Relaxed structures: Fm-3m LiCl(100) on Fddd RuAl2(101)

6 cells of LiCl(100) on 2 of RuAl2(101), with [001] along [10-1]; the film is strained by +4.4% and −2.1% in the plane and −0.4% along its normal. The learned potential PET-MAD placed the film on the substrate, for up to three pairs of terminations. DFT then relaxed up to 6 Å on each side of the interface, with the rest of the substrate held and the rest of the film rigid, and the same atoms of each slab alone.

The interface (88 Al, 48 Cl, 48 Li and 44 Ru atoms), relaxed in r2SCAN+rVV10:
228
Lattice="4.9759 0 0 0 15.9251 0 0 0 56" pbc="T T F"
Al 3.57 3.375 7.239
Al 1.078 6.576 7.24
Al 3.57 11.338 7.239
Al 1.078 14.538 7.24
Al 3.672 0.454 7.365
Al 1.185 1.532 7.37
Al 3.672 8.416 7.365
Al 1.185 9.495 7.37
Ru 1.101 4.008 7.571
Ru 3.585 5.936 7.575
Ru 1.101 11.97 7.571
Ru 3.585 13.899 7.575
Al 4.96 2.662 9.424
Al 2.472 7.287 9.423
Al 4.96 10.625 9.424
Al 2.472 15.25 9.423
Ru 0.026 0.015 9.512
Ru 2.513 1.968 9.518
Al 2.559 4.578 9.484
Al 0.072 5.37 9.483
Ru 0.026 7.978 9.512
Ru 2.513 9.931 9.518
Al 2.559 12.54 9.484
Al 0.072 13.333 9.483
Al 1.446 0.626 11.53
Al 3.934 1.363 11.531
Al 1.402 3.335 11.529
Al 3.888 6.616 11.529
Al 1.446 8.589 11.53
Al 3.934 9.326 11.531
Al 1.402 11.297 11.529
Al 3.888 14.579 11.529
Ru 3.897 3.982 11.572
Ru 1.408 5.967 11.574
Ru 3.897 11.945 11.572
Ru 1.408 13.93 11.574
Ru 2.791 0 13.613
Ru 0.303 1.991 13.613
Al 2.791 2.621 13.613
Al 0.303 4.611 13.613
Al 2.791 5.342 13.613
Al 0.303 7.332 13.613
Ru 2.791 7.963 13.613
Ru 0.303 9.953 13.613
Al 2.791 10.583 13.613
Al 0.303 12.574 13.613
Al 2.791 13.304 13.613
Al 0.303 15.295 13.613
Al 4.169 0.63 15.684
Al 1.681 1.36 15.684
Al 4.169 3.351 15.684
Ru 1.681 3.981 15.684
Ru 4.169 5.972 15.684
Al 1.681 6.602 15.684
Al 4.169 8.593 15.684
Al 1.681 9.323 15.684
Al 4.169 11.314 15.684
Ru 1.681 11.944 15.684
Ru 4.169 13.934 15.684
Al 1.681 14.565 15.684
Ru 0.572 0 17.755
Ru 3.06 1.991 17.755
Al 0.572 2.621 17.755
Al 3.06 4.611 17.755
Al 0.572 5.342 17.755
Al 3.06 7.332 17.755
Ru 0.572 7.963 17.755
Ru 3.06 9.953 17.755
Al 0.572 10.583 17.755
Al 3.06 12.574 17.755
Al 0.572 13.304 17.755
Al 3.06 15.295 17.755
Al 1.95 0.63 19.826
Al 4.438 1.36 19.826
Al 1.95 3.351 19.826
Ru 4.438 3.981 19.826
Ru 1.95 5.972 19.826
Al 4.438 6.602 19.826
Al 1.95 8.593 19.826
Al 4.438 9.323 19.826
Al 1.95 11.314 19.826
Ru 4.438 11.944 19.826
Ru 1.95 13.934 19.826
Al 4.438 14.565 19.826
Ru 3.329 0 21.897
Ru 0.841 1.991 21.897
Al 3.329 2.621 21.897
Al 0.841 4.611 21.897
Al 3.329 5.342 21.897
Al 0.841 7.332 21.897
Ru 3.329 7.963 21.897
Ru 0.841 9.953 21.897
Al 3.329 10.583 21.897
Al 0.841 12.574 21.897
Al 3.329 13.304 21.897
Al 0.841 15.295 21.897
Ru 2.235 3.982 23.941
Ru 4.723 5.972 23.941
Al 4.692 0.616 23.974
Al 2.205 1.374 23.97
Al 4.737 3.326 23.97
Al 2.248 6.628 23.97
Al 4.692 8.58 23.97
Al 2.204 9.338 23.974
Al 4.724 11.292 23.972
Ru 2.229 11.946 23.96
Ru 4.717 13.933 23.959
Al 2.236 14.587 23.972
Ru 1.134 0.031 26.033
Ru 3.642 1.965 25.989
Al 3.573 4.556 26.002
Al 1.085 5.398 26.002
Ru 1.153 7.989 25.988
Ru 3.621 9.923 26.034
Al 3.623 12.562 26.019
Al 1.135 13.317 26.019
Al 1.204 2.683 26.077
Al 3.691 7.269 26.077
Al 1.164 10.608 26.078
Al 3.652 15.271 26.078
Ru 0.105 4.059 27.924
Ru 2.592 5.896 27.925
Ru 0.098 11.962 27.968
Ru 2.586 13.916 27.968
Al 2.477 0.498 28.115
Al 4.974 1.594 28.116
Al 2.485 8.361 28.112
Al 4.965 9.456 28.114
Al 2.598 11.365 28.175
Al 0.109 14.514 28.174
Al 2.607 3.37 28.315
Al 0.118 6.583 28.314
Cl 4.962 0.981 31.4
Cl 2.497 3.625 31.42
Li 0.008 3.71 31.423
Cl 0.011 6.356 31.424
Li 2.498 6.372 31.432
Cl 2.475 8.992 31.403
Cl 4.947 11.639 31.374
Cl 2.458 14.281 31.374
Li 2.473 1 31.484
Li 4.963 9.045 31.485
Li 2.452 11.765 31.476
Li 4.939 14.212 31.485
Cl 2.474 1 33.939
Li 4.961 1.021 33.889
Li 2.484 3.666 33.908
Cl 4.972 3.667 33.921
Cl 2.485 6.326 33.924
Li 4.973 6.328 33.913
Li 2.474 8.983 33.896
Cl 4.963 8.993 33.938
Cl 2.468 11.64 33.928
Li 4.955 11.632 33.895
Li 2.467 14.295 33.895
Cl 4.956 14.276 33.932
Li 2.476 1.016 36.448
Cl 4.964 1.016 36.448
Cl 2.476 3.671 36.448
Li 4.964 3.671 36.448
Li 2.476 6.325 36.448
Cl 4.964 6.325 36.448
Cl 2.476 8.979 36.448
Li 4.964 8.979 36.448
Li 2.476 11.633 36.448
Cl 4.964 11.633 36.448
Cl 2.476 14.287 36.448
Li 4.964 14.287 36.448
Cl 2.476 1.016 38.98
Li 4.964 1.016 38.98
Li 2.476 3.671 38.98
Cl 4.964 3.671 38.98
Cl 2.476 6.325 38.98
Li 4.964 6.325 38.98
Li 2.476 8.979 38.98
Cl 4.964 8.979 38.98
Cl 2.476 11.633 38.98
Li 4.964 11.633 38.98
Li 2.476 14.287 38.98
Cl 4.964 14.287 38.98
Li 2.476 1.016 41.511
Cl 4.964 1.016 41.511
Cl 2.476 3.671 41.511
Li 4.964 3.671 41.511
Li 2.476 6.325 41.511
Cl 4.964 6.325 41.511
Cl 2.476 8.979 41.511
Li 4.964 8.979 41.511
Li 2.476 11.633 41.511
Cl 4.964 11.633 41.511
Cl 2.476 14.287 41.511
Li 4.964 14.287 41.511
Cl 2.476 1.016 44.043
Li 4.964 1.016 44.043
Li 2.476 3.671 44.043
Cl 4.964 3.671 44.043
Cl 2.476 6.325 44.043
Li 4.964 6.325 44.043
Li 2.476 8.979 44.043
Cl 4.964 8.979 44.043
Cl 2.476 11.633 44.043
Li 4.964 11.633 44.043
Li 2.476 14.287 44.043
Cl 4.964 14.287 44.043
Cl 4.963 1.013 46.548
Cl 2.475 3.667 46.548
Cl 4.963 6.321 46.548
Cl 2.475 8.976 46.548
Cl 4.963 11.63 46.548
Cl 2.475 14.284 46.548
Li 2.482 1.026 46.613
Li 4.97 3.68 46.613
Li 2.482 6.335 46.613
Li 4.97 8.989 46.613
Li 2.482 11.643 46.613
Li 4.97 14.297 46.613
Li 4.964 1.022 48.968
Li 2.477 3.676 48.968
Li 4.964 6.33 48.968
Li 2.477 8.984 48.968
Li 4.964 11.639 48.968
Li 2.477 14.293 48.968
Cl 2.477 1.014 49.144
Cl 4.965 3.668 49.144
Cl 2.477 6.323 49.144
Cl 4.965 8.977 49.144
Cl 2.477 11.631 49.144
Cl 4.965 14.285 49.144

The strained slab of Fm-3m LiCl(100) alone (48 Cl and 48 Li atoms), relaxed in r2SCAN+rVV10:
96
Lattice="4.9759 0 0 0 15.9251 0 0 0 32" pbc="T T F"
Cl 4.941 1.003 7.104
Cl 2.451 3.657 7.105
Cl 4.936 6.312 7.104
Cl 2.444 8.966 7.102
Cl 4.934 11.619 7.104
Cl 2.446 14.276 7.103
Li 2.443 1.02 7.287
Li 4.937 3.695 7.289
Li 2.452 6.344 7.285
Li 4.934 9.013 7.291
Li 2.444 11.646 7.29
Li 4.936 14.312 7.292
Li 4.937 1.021 9.622
Li 2.449 3.659 9.616
Li 4.939 6.329 9.619
Li 2.446 8.959 9.623
Li 4.939 11.633 9.624
Li 2.451 14.279 9.624
Cl 2.449 1.007 9.697
Cl 4.937 3.659 9.697
Cl 2.451 6.32 9.698
Cl 4.936 8.969 9.697
Cl 2.451 11.624 9.697
Cl 4.938 14.277 9.698
Li 2.449 1.01 12.202
Cl 4.937 1.01 12.202
Cl 2.449 3.664 12.202
Li 4.937 3.664 12.202
Li 2.449 6.318 12.202
Cl 4.937 6.318 12.202
Cl 2.449 8.972 12.202
Li 4.937 8.972 12.202
Li 2.449 11.627 12.202
Cl 4.937 11.627 12.202
Cl 2.449 14.281 12.202
Li 4.937 14.281 12.202
Cl 2.449 1.01 14.733
Li 4.937 1.01 14.733
Li 2.449 3.664 14.733
Cl 4.937 3.664 14.733
Cl 2.449 6.318 14.733
Li 4.937 6.318 14.733
Li 2.449 8.972 14.733
Cl 4.937 8.972 14.733
Cl 2.449 11.627 14.733
Li 4.937 11.627 14.733
Li 2.449 14.281 14.733
Cl 4.937 14.281 14.733
Li 2.449 1.01 17.265
Cl 4.937 1.01 17.265
Cl 2.449 3.664 17.265
Li 4.937 3.664 17.265
Li 2.449 6.318 17.265
Cl 4.937 6.318 17.265
Cl 2.449 8.972 17.265
Li 4.937 8.972 17.265
Li 2.449 11.627 17.265
Cl 4.937 11.627 17.265
Cl 2.449 14.281 17.265
Li 4.937 14.281 17.265
Cl 2.449 1.01 19.797
Li 4.937 1.01 19.797
Li 2.449 3.664 19.797
Cl 4.937 3.664 19.797
Cl 2.449 6.318 19.797
Li 4.937 6.318 19.797
Li 2.449 8.972 19.797
Cl 4.937 8.972 19.797
Cl 2.449 11.627 19.797
Li 4.937 11.627 19.797
Li 2.449 14.281 19.797
Cl 4.937 14.281 19.797
Cl 4.936 1.007 22.302
Cl 2.448 3.661 22.302
Cl 4.936 6.315 22.302
Cl 2.448 8.969 22.302
Cl 4.936 11.623 22.302
Cl 2.448 14.277 22.302
Li 2.455 1.02 22.367
Li 4.943 3.674 22.367
Li 2.455 6.328 22.367
Li 4.943 8.982 22.367
Li 2.455 11.636 22.367
Li 4.943 14.291 22.367
Li 4.938 1.015 24.721
Li 2.45 3.67 24.721
Li 4.938 6.324 24.721
Li 2.45 8.978 24.721
Li 4.938 11.632 24.721
Li 2.45 14.286 24.721
Cl 2.45 1.008 24.898
Cl 4.938 3.662 24.898
Cl 2.45 6.316 24.898
Cl 4.938 8.97 24.898
Cl 2.45 11.624 24.898
Cl 4.938 14.279 24.898
